Relaxed point defects in MgC2 (P42/mnm)

Each is one defect in a periodic cell, named by the atoms that it adds and removes. Nearby atoms may have rearranged, and its site needn't be the most stable one. Unless it was free, the lattice is the bulk crystal's, which may come from another functional.

Ag in place of one Mg atom (AgC40Mg19, charge +1), loosely relaxed in r2SCAN:
60
Lattice="0 0 -9.8691 3.9362 7.8724 -4.9345 7.8724 -3.9362 -4.9345" pbc="T T T"
Mg 9.655 1.77 -17.327
Mg 7.679 0.15 -14.867
C 5.565 5.4 -14.909
C 6.399 6.339 -14.859
C 9.367 1.54 -14.837
C 6.346 2.365 -14.806
C 10.244 2.429 -14.767
Mg 8.038 3.72 -14.81
Ag 4.013 7.118 -14.401
Mg 5.723 -2.196 -12.421
C 8.362 -0.382 -12.434
C 3.63 0.548 -12.394
C 7.449 0.469 -12.374
C 4.409 3.54 -12.366
C 8.376 3.577 -12.359
C 3.529 4.428 -12.355
C 7.527 -3.364 -12.302
C 4.412 -0.424 -12.315
Mg 5.757 1.831 -12.282
Mg 9.599 1.76 -12.328
C 7.495 4.459 -12.28
Mg 6.075 6.105 -12.212
C 1.387 1.567 -10.468
Mg 4.193 -0.249 -9.908
Mg 7.928 -0.22 -9.911
C 9.088 1.512 -9.942
C 5.346 1.588 -9.883
C 2.203 2.329 -9.903
C 10.019 2.336 -9.908
C 6.176 2.522 -9.877
Mg 7.984 3.752 -9.864
C 5.457 -2.486 -9.838
C 6.289 -1.559 -9.824
Mg 3.914 3.884 -9.83
C 5.3 5.587 -9.781
C 6.189 6.467 -9.753
C 8.409 -0.276 -7.477
Mg 5.688 1.789 -7.486
C 7.916 -3.53 -7.44
Mg 5.772 -2.185 -7.355
C 4.384 -0.467 -7.421
C 3.558 0.473 -7.445
C 7.41 0.472 -7.434
Mg 1.879 1.881 -7.422
C 8.393 3.509 -7.39
C 4.385 3.556 -7.403
C 7.49 4.367 -7.433
C 3.573 4.507 -7.409
Mg 5.805 5.674 -7.412
C 0.638 -0.205 -7.282
C 6.193 -1.436 -4.989
C 5.42 1.528 -4.978
C 2.417 2.484 -5.016
Mg 4.204 3.732 -5.012
C 5.329 -2.336 -4.95
Mg 4.048 -0.174 -4.886
Mg 0.034 -0.002 -4.852
C 1.475 1.667 -4.939
Mg 2.3 2.318 -2.713
C 0.613 0.852 -1.479

Ag in place of one Mg atom (AgC40Mg19, charge +3), loosely relaxed in r2SCAN:
60
Lattice="0 0 -9.8691 3.9362 7.8724 -4.9345 7.8724 -3.9362 -4.9345" pbc="T T T"
Mg 9.643 1.739 -17.171
Mg 7.594 0.223 -14.856
C 5.573 5.392 -14.877
C 6.499 6.23 -14.875
C 9.393 1.44 -14.802
C 6.346 2.373 -14.787
Mg 7.743 4.01 -14.785
C 10.256 2.341 -14.738
Mg 11.678 3.953 -14.639
Mg 6.009 6.008 -12.457
C 4.343 7.401 -12.457
C 7.324 -3.565 -12.351
C 8.36 -0.465 -12.414
C 3.573 0.51 -12.44
Mg 9.568 1.706 -12.372
Mg 5.664 -2.171 -12.254
C 4.359 -0.449 -12.28
C 7.449 0.391 -12.345
Mg 5.827 1.842 -12.303
C 4.414 3.487 -12.321
C 8.381 3.528 -12.271
C 3.519 4.361 -12.271
C 7.482 4.397 -12.293
C 1.55 1.422 -10.51
Mg 7.723 0.09 -9.883
C 5.597 1.413 -9.875
C 9.561 1.378 -9.892
C 2.301 2.223 -9.905
C 6.352 2.408 -9.863
Mg 7.501 4.237 -9.856
C 5.536 -2.529 -9.789
C 6.415 -1.639 -9.79
Mg 4.232 -0.263 -9.845
Mg 3.73 4.087 -9.825
C 5.363 5.522 -9.797
C 6.253 6.402 -9.799
C 10.409 2.28 -9.737
Ag 11.278 4.066 -9.592
C 8.429 -0.354 -7.537
C 3.469 0.438 -7.52
C 7.957 -3.737 -7.37
Mg 5.657 -2.173 -7.363
C 4.295 -0.495 -7.422
C 7.472 0.442 -7.418
Mg 5.913 1.962 -7.445
Mg 2.241 2.211 -7.41
C 8.315 3.449 -7.383
C 4.365 3.495 -7.437
C 3.475 4.373 -7.421
C 7.501 4.396 -7.442
Mg 6.152 6.078 -7.373
C 6.325 -1.544 -4.977
Mg 3.812 0.098 -5.015
C 1.526 1.451 -5.029
C 5.459 1.495 -4.981
C 2.45 2.296 -5.049
Mg 3.994 3.916 -5.036
C 5.342 -2.325 -4.938
Mg 2.346 2.338 -2.806
C 0.779 0.697 -1.501

Ag in place of one Mg atom (AgC40Mg19, atomic moments summing to 0.4 μB), loosely relaxed in r2SCAN:
60
Lattice="0 0 -9.8691 3.9362 7.8724 -4.9345 7.8724 -3.9362 -4.9345" pbc="T T T"
Mg 9.634 1.795 -17.307
Mg 8.001 -0.135 -14.859
C 5.527 5.441 -14.89
C 6.354 6.386 -14.854
C 9.347 1.591 -14.825
C 6.3 2.393 -14.801
C 10.23 2.474 -14.763
Mg 8.009 3.717 -14.815
Ag 3.959 7.192 -14.483
Mg 5.715 -2.19 -12.393
C 8.35 -0.396 -12.406
C 7.461 0.482 -12.384
C 3.642 0.556 -12.389
C 4.402 3.561 -12.372
C 8.345 3.577 -12.355
C 3.526 4.454 -12.358
C 7.516 -3.366 -12.319
C 4.421 -0.42 -12.333
Mg 5.766 1.843 -12.319
Mg 9.596 1.783 -12.328
C 7.459 4.457 -12.3
Mg 6.049 6.098 -12.244
C 1.371 1.594 -10.48
Mg 7.972 -0.285 -9.918
Mg 4.159 -0.204 -9.924
C 9.096 1.495 -9.934
C 5.371 1.594 -9.873
C 2.191 2.385 -9.88
C 9.993 2.355 -9.883
C 6.196 2.533 -9.876
Mg 7.994 3.772 -9.873
C 5.394 -2.45 -9.85
C 6.267 -1.56 -9.838
Mg 3.967 3.776 -9.84
C 5.307 5.562 -9.788
C 6.198 6.44 -9.769
C 8.413 -0.266 -7.485
C 3.565 0.44 -7.463
Mg 1.88 1.873 -7.476
C 7.854 -3.542 -7.408
C 4.398 -0.497 -7.427
C 7.413 0.48 -7.43
Mg 5.682 1.778 -7.441
C 8.354 3.549 -7.41
C 4.373 3.564 -7.41
C 7.446 4.406 -7.437
C 3.564 4.517 -7.416
Mg 5.751 5.748 -7.399
Mg 5.828 -2.25 -7.35
C 0.616 -0.219 -7.316
C 6.248 -1.454 -4.967
C 5.394 1.535 -4.979
C 2.42 2.482 -4.997
Mg 4.216 3.717 -5.005
C 5.349 -2.322 -4.944
Mg 4.087 -0.206 -4.9
C 1.502 1.637 -4.923
Mg 0.076 -0.034 -4.771
Mg 2.29 2.299 -2.658
C 0.654 0.878 -1.487

Ag in place of one Mg atom (AgC40Mg19, charge +2, atomic moments summing to 0.8 μB), loosely relaxed in r2SCAN:
60
Lattice="0 0 -9.8691 3.9362 7.8724 -4.9345 7.8724 -3.9362 -4.9345" pbc="T T T"
Mg 9.648 1.757 -17.223
Mg 7.637 0.169 -14.861
C 5.523 5.413 -14.898
C 6.383 6.327 -14.888
C 9.349 1.521 -14.822
C 6.335 2.376 -14.802
C 10.233 2.403 -14.76
Mg 8.029 3.735 -14.797
Ag 4.063 7.311 -14.449
Mg 5.697 -2.192 -12.41
C 8.365 -0.39 -12.419
C 3.626 0.554 -12.406
Mg 9.59 1.739 -12.373
C 4.416 3.538 -12.355
C 7.487 -3.409 -12.35
C 4.4 -0.424 -12.316
C 7.453 0.462 -12.344
Mg 5.757 1.816 -12.288
C 8.382 3.552 -12.337
C 3.541 4.432 -12.335
C 7.494 4.428 -12.273
Mg 6.048 6.036 -12.193
C 1.383 1.569 -10.497
Mg 4.199 -0.283 -9.92
Mg 7.922 -0.137 -9.91
C 5.361 1.554 -9.885
C 9.217 1.599 -9.921
C 2.206 2.319 -9.924
C 6.199 2.481 -9.873
C 5.484 -2.481 -9.833
C 6.326 -1.559 -9.833
C 10.154 2.411 -9.797
Mg 3.965 3.835 -9.831
Mg 7.935 3.795 -9.843
C 5.311 5.564 -9.777
C 6.191 6.453 -9.755
Mg 3.94 7.845 -9.76
C 8.429 -0.28 -7.503
C 3.52 0.458 -7.466
Mg 5.684 1.762 -7.479
C 7.891 -3.582 -7.431
Mg 5.725 -2.186 -7.363
C 4.346 -0.48 -7.429
C 7.426 0.463 -7.45
Mg 1.983 1.986 -7.395
C 4.357 3.52 -7.402
C 8.391 3.493 -7.368
C 7.491 4.353 -7.423
C 3.551 4.477 -7.393
Mg 5.816 5.657 -7.424
C 0.579 -0.287 -7.305
C 6.197 -1.446 -4.996
C 5.42 1.526 -4.987
C 1.463 1.624 -4.973
C 2.384 2.47 -5.022
Mg 4.202 3.702 -4.999
C 5.334 -2.349 -4.95
Mg 4.053 -0.179 -4.889
Mg 2.329 2.334 -2.747
C 0.599 0.849 -1.494

In in place of one C atom (C39InMg20, charge -1), loosely relaxed in r2SCAN:
60
Lattice="0 0 -9.8691 3.9362 7.8724 -4.9345 7.8724 -3.9362 -4.9345" pbc="T T T"
Mg 9.51 1.719 -17.258
C 9.418 1.646 -14.855
C 10.322 2.507 -14.862
Mg 8.219 -0.116 -14.754
C 6.388 2.329 -14.819
Mg 7.984 3.779 -14.834
C 5.706 5.369 -14.83
C 6.249 6.512 -14.786
Mg 4.066 6.554 -13.894
C 3.609 4.582 -12.483
Mg 5.901 -2.01 -12.377
C 7.364 0.431 -12.357
C 3.59 0.553 -12.359
C 8.357 3.529 -12.367
C 4.417 3.629 -12.416
C 7.622 -3.434 -12.327
C 4.379 -0.419 -12.328
C 8.33 -0.359 -12.332
Mg 5.751 1.85 -12.283
Mg 9.996 2.11 -12.323
C 7.53 4.46 -12.291
Mg 2.321 2.385 -12.202
Mg 6.31 6.204 -12.017
In 0.544 0.999 -10.108
Mg 8.006 -0.267 -9.971
C 9.069 1.553 -9.96
Mg 7.838 -3.758 -9.856
C 5.465 -2.478 -9.901
C 6.366 -1.62 -9.918
Mg 3.493 0.559 -9.928
C 5.34 1.692 -9.882
C 2.193 2.409 -9.943
C 6.264 2.534 -9.881
Mg 3.883 3.843 -9.875
Mg 7.958 3.894 -9.853
C 10.154 2.148 -9.848
C 5.471 5.415 -9.814
C 6.325 6.327 -9.77
Mg 2.165 2.271 -7.678
C 7.372 -3.53 -7.525
Mg 5.731 -2.104 -7.473
C 8.41 -0.306 -7.506
C 7.408 0.438 -7.476
Mg 5.737 1.774 -7.486
C 4.315 7.394 -7.538
C 4.37 -0.395 -7.406
C 3.542 0.544 -7.389
C 4.416 3.506 -7.381
C 8.35 3.534 -7.43
C 3.56 4.414 -7.414
C 7.494 4.441 -7.403
Mg 5.916 5.93 -7.415
C 0.655 -0.319 -7.096
C 5.446 -2.275 -4.966
C 6.384 -1.441 -4.985
Mg 4.366 3.629 -5.025
C 5.43 1.53 -4.937
C 1.586 1.659 -4.87
C 2.543 2.456 -4.931
Mg 3.74 0.188 -4.831

In in place of one C atom (C39InMg20, charge +1), loosely relaxed in r2SCAN:
60
Lattice="0 0 -9.8691 3.9362 7.8724 -4.9345 7.8724 -3.9362 -4.9345" pbc="T T T"
Mg 9.727 1.823 -17.286
In 8.344 -1.968 -15.546
C 9.323 1.648 -14.764
C 10.333 2.386 -14.792
C 6.246 2.483 -14.789
Mg 7.904 3.862 -14.841
C 5.629 5.396 -14.846
C 6.445 6.346 -14.823
Mg 7.437 0.571 -14.644
Mg 4.238 7.128 -14.589
C 3.721 0.506 -12.457
C 7.502 -3.508 -12.445
C 8.339 -0.408 -12.369
C 7.413 0.434 -12.364
Mg 2.557 2.368 -12.372
C 4.517 7.494 -12.383
Mg 5.77 -2.208 -12.289
C 4.428 -0.513 -12.308
Mg 9.644 1.725 -12.265
C 8.311 3.433 -12.292
C 4.504 3.611 -12.303
C 7.494 4.375 -12.281
C 3.627 4.499 -12.348
Mg 5.798 1.878 -12.186
Mg 6.1 6.022 -12.197
Mg 3.665 0.351 -9.951
C 2.44 2.149 -9.979
Mg 7.885 -3.895 -9.938
C 5.574 -2.603 -9.855
Mg 7.729 -0.007 -9.89
C 5.576 1.417 -9.856
C 9.311 1.425 -9.882
C 6.442 -1.709 -9.848
C 10.295 2.182 -9.813
C 6.417 2.34 -9.823
Mg 3.665 4.012 -9.832
Mg 7.85 3.964 -9.815
C 5.42 5.415 -9.823
C 6.281 6.327 -9.835
Mg 2.132 2.12 -7.752
Mg 5.592 -2.282 -7.52
Mg 5.685 1.734 -7.489
Mg 6.098 6.056 -7.454
C 4.352 -0.504 -7.435
C 8.463 -0.296 -7.423
C 3.55 0.453 -7.372
C 4.365 3.455 -7.438
C 8.36 3.498 -7.405
C 3.483 4.338 -7.404
C 7.507 4.409 -7.422
C 7.453 0.442 -7.318
C 7.429 -3.5 -7.23
C 4.424 7.468 -7.238
C 6.299 -1.391 -4.962
Mg 3.636 0.245 -4.959
C 5.334 1.632 -4.969
Mg 4.03 3.884 -5.034
C 5.474 -2.335 -4.939
C 1.571 1.527 -4.904
C 2.436 2.425 -4.871

In in place of one C atom (C39InMg20, charge +3), loosely relaxed in r2SCAN:
60
Lattice="0 0 -9.8691 3.9362 7.8724 -4.9345 7.8724 -3.9362 -4.9345" pbc="T T T"
Mg 9.616 1.814 -17.302
C 5.545 5.617 -14.957
C 6.315 2.418 -14.804
C 10.294 2.478 -14.809
Mg 8.037 3.718 -14.752
C 6.347 6.573 -14.842
C 9.339 1.681 -14.687
Mg 7.648 0.24 -14.587
C 7.458 -3.381 -12.423
C 4.576 3.768 -12.413
C 7.481 4.453 -12.366
C 3.63 4.588 -12.37
Mg 5.965 6.03 -12.404
C 8.291 -0.442 -12.273
C 7.449 0.48 -12.285
C 3.675 0.587 -12.35
Mg 6.142 2.219 -12.263
C 8.278 3.493 -12.262
Mg 5.654 -2.182 -12.222
C 4.363 -0.438 -12.158
Mg 9.58 1.726 -12.209
In 1.861 0.595 -10.893
C 1.743 2.723 -10.653
Mg 3.443 4.176 -9.934
Mg 7.516 4.217 -9.917
C 5.301 5.479 -9.906
C 6.222 6.33 -9.931
C 5.551 -2.549 -9.822
C 5.716 1.332 -9.794
C 9.472 1.268 -9.825
C 10.195 2.279 -9.817
C 6.377 2.39 -9.83
C 6.469 -1.71 -9.706
Mg 4.515 -0.444 -9.701
Mg 7.765 0.018 -9.728
Mg 10.936 4.212 -9.678
Mg 5.526 5.511 -7.594
C 0.544 -0.248 -7.503
C 3.515 0.484 -7.507
C 4.348 3.393 -7.481
C 3.428 4.246 -7.494
C 7.353 4.35 -7.451
C 4.457 -0.335 -7.406
Mg 5.956 1.832 -7.402
C 8.273 3.507 -7.387
C 4.291 7.337 -7.389
C 7.859 0.059 -7.269
Mg 1.882 1.92 -7.253
Mg 6.193 -1.688 -7.239
C 7.475 -3.506 -7.102
C 8.694 -0.65 -6.567
Mg 3.987 4.044 -5.104
Mg 0.09 -0.024 -4.997
Mg 3.872 0.007 -4.96
C 5.449 1.516 -4.978
C 2.533 2.371 -4.956
C 5.26 -2.26 -4.862
C 1.648 1.488 -4.898
C 6.181 -1.415 -4.816
Mg 2.742 2.53 -2.817

In in place of one C atom (C39InMg20, atomic moments summing to 0.6 μB), loosely relaxed in r2SCAN:
60
Lattice="0 0 -9.8691 3.9362 7.8724 -4.9345 7.8724 -3.9362 -4.9345" pbc="T T T"
Mg 9.489 1.729 -17.247
C 10.366 2.486 -14.851
C 5.653 5.396 -14.854
Mg 8.192 -0.088 -14.752
C 9.457 1.63 -14.843
C 6.399 2.348 -14.81
Mg 8.058 3.724 -14.811
C 6.28 6.481 -14.766
Mg 4.026 6.53 -13.872
C 3.619 4.619 -12.515
C 3.609 0.547 -12.366
C 7.414 0.479 -12.362
C 8.31 3.512 -12.377
C 4.396 3.645 -12.405
C 7.583 -3.417 -12.307
Mg 5.775 -2.13 -12.338
C 4.382 -0.436 -12.316
C 8.376 -0.317 -12.342
Mg 5.761 1.863 -12.278
Mg 9.762 1.897 -12.314
C 7.532 4.482 -12.285
Mg 6.347 6.261 -12.052
In 0.513 1.026 -10.22
Mg 8.019 -0.276 -9.966
C 2.182 2.36 -9.967
C 5.493 -2.499 -9.887
C 6.385 -1.63 -9.911
Mg 3.52 0.531 -9.93
C 9.11 1.532 -9.939
C 5.361 1.682 -9.895
C 6.278 2.531 -9.877
Mg 3.905 3.827 -9.87
Mg 7.964 3.901 -9.853
Mg 7.874 -3.777 -9.832
C 10.028 2.352 -9.775
C 5.446 5.457 -9.837
C 6.299 6.372 -9.801
Mg 2.152 2.232 -7.692
C 7.364 -3.525 -7.465
Mg 5.701 -2.129 -7.49
C 8.425 -0.309 -7.496
C 7.427 0.44 -7.456
Mg 5.764 1.794 -7.502
C 4.335 7.424 -7.458
C 4.401 -0.38 -7.407
C 3.581 0.564 -7.393
C 4.414 3.517 -7.404
C 8.327 3.539 -7.382
C 3.532 4.401 -7.405
C 7.476 4.451 -7.411
Mg 5.922 5.952 -7.444
C 0.688 -0.241 -7.187
Mg 4.376 3.607 -5.064
C 5.471 -2.304 -4.952
C 6.427 -1.491 -4.974
C 5.453 1.536 -4.93
C 1.603 1.643 -4.871
C 2.542 2.463 -4.938
Mg 3.748 0.206 -4.834
Mg 2.349 2.382 -2.379

In in place of one C atom (C39InMg20, charge +2, atomic moments summing to 0.6 μB), loosely relaxed in r2SCAN:
60
Lattice="0 0 -9.8691 3.9362 7.8724 -4.9345 7.8724 -3.9362 -4.9345" pbc="T T T"
Mg 9.634 1.833 -17.284
C 5.622 5.433 -14.982
C 6.317 2.371 -14.808
C 10.266 2.528 -14.8
Mg 7.855 3.895 -14.773
C 6.532 6.289 -14.835
C 9.294 1.751 -14.68
Mg 7.66 0.255 -14.607
Mg 5.967 5.991 -12.474
C 4.472 7.587 -12.476
C 7.445 -3.427 -12.41
C 4.566 3.74 -12.431
C 3.637 4.579 -12.373
Mg 5.665 -2.198 -12.253
C 8.305 -0.468 -12.293
C 7.465 0.457 -12.292
Mg 9.592 1.728 -12.25
Mg 6.152 2.201 -12.279
C 7.481 4.428 -12.32
C 4.368 -0.471 -12.179
C 3.629 0.536 -12.214
C 8.278 3.468 -12.245
C 1.726 2.926 -10.763
In 1.857 0.713 -10.623
C 5.565 -2.555 -9.853
C 6.337 2.402 -9.852
Mg 7.481 4.242 -9.917
Mg 3.406 4.27 -9.94
C 5.276 5.514 -9.889
C 6.219 6.337 -9.913
C 5.699 1.33 -9.816
C 9.467 1.255 -9.842
C 10.218 2.245 -9.839
C 6.475 -1.708 -9.728
Mg 4.491 -0.465 -9.722
Mg 7.728 0.054 -9.724
Mg 10.999 4.161 -9.73
C 3.516 0.465 -7.471
C 4.356 3.379 -7.482
C 3.434 4.23 -7.526
C 7.354 4.34 -7.487
Mg 5.551 5.564 -7.506
C 4.461 -0.353 -7.401
Mg 5.988 1.826 -7.403
C 8.288 3.513 -7.423
Mg 6.242 -1.648 -7.268
C 7.76 0.175 -7.338
C 4.315 7.37 -7.304
Mg 1.872 1.876 -7.226
C 7.52 -3.431 -7.146
C 8.655 -0.49 -6.655
Mg 3.936 4.066 -5.108
C 5.295 -2.293 -4.88
Mg 0.056 0.009 -4.914
Mg 3.891 -0.033 -4.917
C 1.658 1.472 -4.877
C 5.451 1.469 -4.933
C 2.542 2.355 -4.932
C 6.225 -1.455 -4.849
Mg 2.747 2.461 -2.783

Tl in place of one Mg atom (C40Mg19Tl, charge +1), loosely relaxed in r2SCAN:
60
Lattice="0 0 -9.8691 3.9362 7.8724 -4.9345 7.8724 -3.9362 -4.9345" pbc="T T T"
Mg 9.66 1.79 -17.196
Mg 7.635 0.189 -14.797
C 9.4 1.469 -14.793
C 10.3 2.336 -14.787
C 6.366 2.371 -14.789
Mg 7.714 4.065 -14.792
C 5.56 5.389 -14.798
C 6.442 6.271 -14.793
Mg 9.649 1.78 -12.386
Mg 5.742 -2.147 -12.286
C 4.357 -0.473 -12.312
C 8.345 -0.424 -12.325
C 7.444 0.44 -12.327
C 3.532 0.465 -12.331
Mg 5.902 1.963 -12.3
C 4.36 3.474 -12.319
C 8.276 3.458 -12.315
C 3.452 4.33 -12.321
C 7.453 4.398 -12.323
Mg 6.067 6.082 -12.311
C 7.385 -3.552 -12.227
C 4.396 7.44 -12.229
Mg 7.752 -3.835 -9.86
C 5.468 -2.438 -9.86
C 6.345 -1.549 -9.852
Mg 4.019 -0.048 -9.853
Mg 7.723 0.127 -9.856
C 1.585 1.446 -9.862
C 5.556 1.461 -9.862
C 9.463 1.503 -9.864
C 2.44 2.348 -9.857
C 10.386 2.336 -9.856
C 6.396 2.383 -9.855
Mg 3.776 4.118 -9.863
Mg 7.627 4.157 -9.864
C 5.508 5.431 -9.866
C 6.384 6.32 -9.855
C 7.389 -3.547 -7.494
C 4.408 7.455 -7.489
Mg 5.726 -2.164 -7.429
C 4.348 -0.48 -7.399
C 8.351 -0.415 -7.39
C 3.524 0.458 -7.397
C 7.452 0.452 -7.395
Mg 5.945 2.009 -7.418
C 4.367 3.483 -7.401
C 8.275 3.46 -7.397
C 3.447 4.327 -7.403
C 7.452 4.4 -7.405
Mg 6.073 6.09 -7.407
Mg 2.159 2.152 -7.344
Tl 7.76 -3.833 -4.925
C 5.458 -2.443 -4.928
C 6.337 -1.551 -4.92
Mg 3.75 0.191 -4.933
C 1.557 1.512 -4.929
C 5.476 1.497 -4.93
C 2.465 2.371 -4.923
Mg 3.924 3.978 -4.924
Mg 2.15 2.146 -2.506

Tl in place of one Mg atom (C40Mg19Tl, charge -1), loosely relaxed in r2SCAN:
60
Lattice="0 0 -9.8691 3.9362 7.8724 -4.9345 7.8724 -3.9362 -4.9345" pbc="T T T"
Mg 9.634 1.82 -17.262
Mg 7.868 0.073 -14.804
C 9.324 1.69 -14.813
C 6.4 2.388 -14.811
C 10.282 2.487 -14.813
Mg 7.88 3.986 -14.809
C 5.598 5.291 -14.824
C 6.521 6.129 -14.802
C 3.586 0.499 -12.368
Mg 5.693 1.812 -12.367
Mg 9.629 1.817 -12.363
C 8.401 3.602 -12.367
Mg 5.792 -2.118 -12.316
C 4.445 -0.407 -12.342
C 7.489 0.546 -12.289
C 4.388 3.562 -12.332
C 7.483 4.445 -12.311
C 3.523 4.459 -12.257
Mg 5.773 5.773 -12.277
C 8.371 -0.339 -12.245
C 4.506 7.549 -12.158
C 7.568 -3.37 -12.139
Mg 7.888 -3.854 -9.872
C 5.533 -2.376 -9.879
C 6.345 -1.429 -9.87
Mg 3.934 -0.057 -9.868
Mg 7.579 0.352 -9.873
C 10.106 1.359 -9.882
C 2.376 1.542 -9.876
C 5.448 1.508 -9.878
C 9.115 2.122 -9.876
C 6.187 2.513 -9.866
C 1.828 2.668 -9.873
Mg 7.807 3.971 -9.873
Mg 3.644 4.151 -9.879
C 5.399 5.471 -9.875
C 6.351 6.28 -9.872
C 7.554 -3.388 -7.604
C 4.488 7.527 -7.578
C 8.372 -0.343 -7.496
C 7.498 0.549 -7.46
C 3.511 4.441 -7.507
Mg 5.76 5.754 -7.471
Mg 5.779 -2.128 -7.436
C 4.451 -0.404 -7.394
C 3.596 0.506 -7.37
Mg 5.7 1.814 -7.385
C 4.386 3.555 -7.414
C 8.413 3.611 -7.381
C 7.484 4.442 -7.436
Mg 1.89 1.888 -7.338
C 5.427 -2.336 -4.946
C 6.305 -1.447 -4.935
Mg 3.936 -0.019 -4.935
C 1.666 1.464 -4.932
C 5.532 1.489 -4.942
C 2.608 2.275 -4.942
Mg 3.955 3.906 -4.945
Tl 3.881 7.708 -4.932
Mg 1.875 1.869 -2.538

Tl in place of one Mg atom (C40Mg19Tl, atomic moments summing to 0.7 μB), loosely relaxed in r2SCAN:
60
Lattice="0 0 -9.8691 3.9362 7.8724 -4.9345 7.8724 -3.9362 -4.9345" pbc="T T T"
Mg 9.674 1.803 -17.274
Mg 7.655 0.17 -14.8
C 9.33 1.573 -14.799
C 6.382 2.346 -14.79
C 10.262 2.404 -14.779
Mg 7.806 3.974 -14.775
C 5.644 5.297 -14.806
C 6.524 6.18 -14.791
Mg 5.717 -2.199 -12.31
C 4.365 -0.486 -12.312
C 8.344 -0.412 -12.329
C 7.427 0.436 -12.314
C 3.566 0.474 -12.335
Mg 9.635 1.77 -12.317
Mg 5.794 1.873 -12.322
C 4.361 3.484 -12.333
C 8.309 3.475 -12.294
C 3.462 4.347 -12.29
C 7.477 4.404 -12.289
Mg 6.075 6.067 -12.327
C 7.382 -3.583 -12.203
C 4.409 7.429 -12.205
Mg 7.77 -3.798 -9.856
C 5.493 -2.458 -9.873
C 6.323 -1.528 -9.858
Tl 0.012 0.009 -9.861
C 1.957 1.36 -9.854
C 5.48 1.489 -9.867
C 9.263 1.586 -9.859
C 10.444 1.999 -9.88
C 6.289 2.438 -9.864
C 2.33 2.555 -9.862
Mg 7.624 4.139 -9.866
Mg 3.676 4.264 -9.866
C 5.476 5.472 -9.87
C 6.393 6.316 -9.86
Mg 3.895 0.018 -9.843
Mg 7.56 0.24 -9.844
C 7.441 -3.514 -7.512
C 4.452 7.48 -7.505
Mg 5.744 -2.17 -7.415
C 4.365 -0.479 -7.386
C 8.348 -0.404 -7.378
C 7.437 0.45 -7.398
C 3.555 0.472 -7.376
Mg 5.871 1.954 -7.405
Mg 2.172 2.163 -7.388
C 4.37 3.503 -7.379
C 8.278 3.455 -7.407
C 3.46 4.355 -7.43
C 7.447 4.385 -7.424
Mg 6.058 6.057 -7.397
C 5.439 -2.427 -4.923
C 6.321 -1.54 -4.928
Mg 3.776 0.162 -4.929
C 1.608 1.512 -4.947
C 5.488 1.477 -4.932
C 2.51 2.375 -4.933
Mg 3.919 4.03 -4.918
Mg 2.138 2.131 -2.477

Ga in place of one C atom (C39GaMg20, charge -1), loosely relaxed in r2SCAN:
60
Lattice="0 0 -9.8691 3.9362 7.8724 -4.9345 7.8724 -3.9362 -4.9345" pbc="T T T"
C 11.231 4.215 -17.301
Mg 9.922 2.057 -17.222
Mg 7.539 0.308 -14.793
C 9.233 1.65 -14.791
C 10.227 2.405 -14.793
C 6.28 2.463 -14.789
Mg 8.001 3.787 -14.794
C 5.461 5.512 -14.797
C 6.253 6.481 -14.798
C 7.369 0.339 -12.383
C 3.499 0.439 -12.368
Mg 9.947 2.079 -12.364
C 4.42 3.518 -12.355
C 3.516 4.376 -12.403
Mg 6.028 -1.867 -12.318
C 4.329 -0.492 -12.279
C 8.27 -0.528 -12.325
C 8.207 3.409 -12.334
C 7.381 4.345 -12.334
Mg 6.093 6.105 -12.273
C 4.262 7.293 -12.278
Mg 6.063 2.077 -12.238
Mg 2.341 2.313 -12.156
C 5.475 -2.5 -9.862
C 6.424 -1.697 -9.852
Mg 8.114 -0.418 -9.859
Mg 3.631 0.415 -9.863
C 9.217 1.385 -9.87
C 5.502 1.539 -9.861
Ga 0.926 1.666 -9.873
C 9.998 2.35 -9.854
C 2.574 2.405 -9.863
C 6.357 2.45 -9.857
Mg 4.167 3.737 -9.86
Mg 8.022 3.822 -9.862
C 5.413 5.477 -9.858
C 6.246 6.404 -9.851
Mg 4.027 7.755 -9.863
Mg 2.323 2.3 -7.574
Mg 6.069 2.086 -7.481
C 7.304 -3.643 -7.357
Mg 6.007 -1.877 -7.399
C 4.312 -0.5 -7.439
C 8.294 -0.5 -7.394
C 3.474 0.425 -7.364
C 8.197 3.409 -7.387
C 4.405 3.504 -7.362
C 7.376 4.35 -7.391
Mg 6.103 6.122 -7.439
C 4.269 7.304 -7.445
C 7.374 0.347 -7.348
C 3.505 4.367 -7.322
C 5.234 -2.236 -4.935
C 6.107 -1.338 -4.925
Mg 3.929 -0.029 -4.931
C 1.57 1.501 -4.935
C 5.389 1.59 -4.933
C 2.435 2.4 -4.91
Mg 4.136 3.765 -4.927
Mg 3.938 7.278 -4.9
